Relaxed structures: K2VBr6

Films of K2VBr6 were cut with (001) or (110) faces. Each has the bulk's composition, and bare surfaces. Indices refer to the conventional cell of the ordered crystal (C2/m). The in-plane lattice was held at the bulk's, and all atoms relaxed.

K2VBr6 (C2/m), spin-polarized, relaxed in vdW-DF2 (SIESTA):
{"group": "C2/m", "cell": {"a": 12.545, "b": 7.543, "c": 7.702, "beta": 127.39}, "sites": [["Br", "4i", 0.2496, 0, 0.304], ["Br", "8j", 0.0317, 0.2411, 0.7967], ["K", "4i", 0.2474, 0, 0.7423], ["V", "2a", 0, 0, 0]]}

The (001) surface of K2VBr6 (C2/m), 11.8 Å film, spin-polarized, relaxed in vdW-DF2 (SIESTA):
18
Lattice="7.3178 0.1027 0 -3.5209 6.4159 0 0 0 22.2853" pbc="T T F"
Br 2.109 3.137 6.237
K 7.288 0.12 6.831
Br -1.655 3.117 6.784
Br 0.269 6.42 6.784
V 3.612 2.261 8.02
Br 1.613 1.355 9.407
Br 3.414 4.447 9.407
K -0.108 4.428 9.679
Br 5.175 1.351 9.823
Br -1.863 5.45 12.462
K 3.419 2.373 12.607
Br -0.102 2.354 12.878
Br 1.698 5.446 12.878
V -0.3 4.54 14.265
Br 3.042 0.381 15.501
K 6.863 0.368 15.455
Br 4.967 3.684 15.501
Br 1.203 3.665 16.049

The (110) surface of K2VBr6 (C2/m), 11.7 Å film, spin-polarized, relaxed in HSE06 (our DFT code):
18
Lattice="7.3338 0.0952 0 -3.4356 6.5049 0 0 0 21.9198" pbc="T T F"
Br 1.596 3.132 6.405
Br 0.445 6.433 6.485
Br -1.846 3.702 6.636
K 0.001 0.141 6.946
V 0.178 4.411 7.866
Br 2.15 5.103 9.262
Br -0.094 2.428 9.405
Br -1.248 5.686 9.444
K 3.843 2.176 9.504
K 0.347 4.315 12.416
Br 5.439 0.805 12.475
Br 4.284 4.063 12.515
Br 2.04 1.388 12.657
V 4.012 2.08 14.054
K -3.145 6.254 14.974
Br -1.297 2.693 15.284
Br 3.745 0.058 15.435
Br 2.594 3.359 15.515

The (110) surface of K2VBr6 (C2/m), 11.7 Å film, spin-polarized, relaxed in PBEsol (our DFT code):
18
Lattice="7.1482 -0.0005 0 -3.4311 6.3006 0 0 0 21.9198" pbc="T T F"
Br 1.763 2.96 6.564
Br 0.423 6.191 6.577
Br -1.703 3.387 6.67
K 0.125 0.048 6.949
V 0.211 4.194 7.983
Br 2.096 4.977 9.392
K 3.751 2.044 9.467
Br -0.005 2.221 9.485
Br -1.33 5.41 9.488
Br 5.333 0.781 12.432
Br 4.008 3.97 12.435
Br 1.907 1.214 12.528
K 0.252 4.147 12.453
V 3.792 1.998 13.937
K -3.27 6.144 14.971
Br -1.442 2.805 15.25
Br 3.58 0.001 15.343
Br 2.24 3.232 15.356

The (110) surface of K2VBr6 (C2/m), 11.7 Å film, spin-polarized, relaxed in r2SCAN (our DFT code):
18
Lattice="7.2033 0.1412 0 -3.3326 6.4266 0 0 0 21.9198" pbc="T T F"
Br 1.614 3.184 6.385
Br 0.363 6.468 6.536
Br -1.842 3.613 6.712
K 0.029 0.212 6.927
V 0.193 4.405 7.914
Br 2.183 5.156 9.259
K 3.777 2.164 9.509
Br 0.025 2.398 9.456
Br -1.251 5.628 9.525
Br 5.408 0.834 12.395
K 0.379 4.297 12.411
Br 4.132 4.064 12.464
Br 1.974 1.305 12.661
V 3.964 2.057 14.006
K -3.076 6.109 14.993
Br -1.204 2.707 15.208
Br 0.461 6.42 15.384
Br 2.543 3.278 15.535

The (110) surface of K2VBr6 (C2/m), 11.7 Å film, spin-polarized, relaxed in r2SCAN+D3(BJ)-ATM (our DFT code):
18
Lattice="7.1111 0.1587 0 -3.2731 6.365 0 0 0 21.9198" pbc="T T F"
Br 1.628 3.134 6.432
Br 0.362 6.395 6.537
Br 5.277 3.704 6.751
K 0.003 0.211 6.933
V 0.198 4.36 7.947
Br 2.18 5.134 9.286
K 3.727 2.143 9.512
Br 0.034 2.37 9.496
Br -1.249 5.587 9.539
Br 5.369 0.832 12.381
Br 4.086 4.049 12.424
K 0.393 4.276 12.408
Br 1.94 1.285 12.634
V 3.922 2.059 13.973
K -2.994 6.049 14.987
Br -1.157 2.715 15.168
Br 0.485 6.389 15.383
Br 2.492 3.285 15.488

The (110) surface of K2VBr6 (C2/m), 11.7 Å film, spin-polarized, relaxed in vdW-DF2 (SIESTA):
18
Lattice="7.3175 0.1149 0 -3.4107 6.5233 0 0 0 21.9198" pbc="T T F"
Br 1.649 3.139 6.314
Br 0.452 6.562 6.438
Br -1.911 3.681 6.606
K 0.015 0.188 6.872
V 0.193 4.452 7.865
Br 2.247 5.17 9.283
K 3.843 2.181 9.474
Br -0.05 2.391 9.461
Br -1.284 5.758 9.507
Br 5.482 0.772 12.413
K 0.354 4.349 12.445
Br 4.248 4.138 12.459
Br 1.951 1.359 12.637
V 4.005 2.077 14.055
K -3.135 6.226 15.048
Br -1.208 2.734 15.314
Br 0.334 6.491 15.482
Br 2.548 3.39 15.606
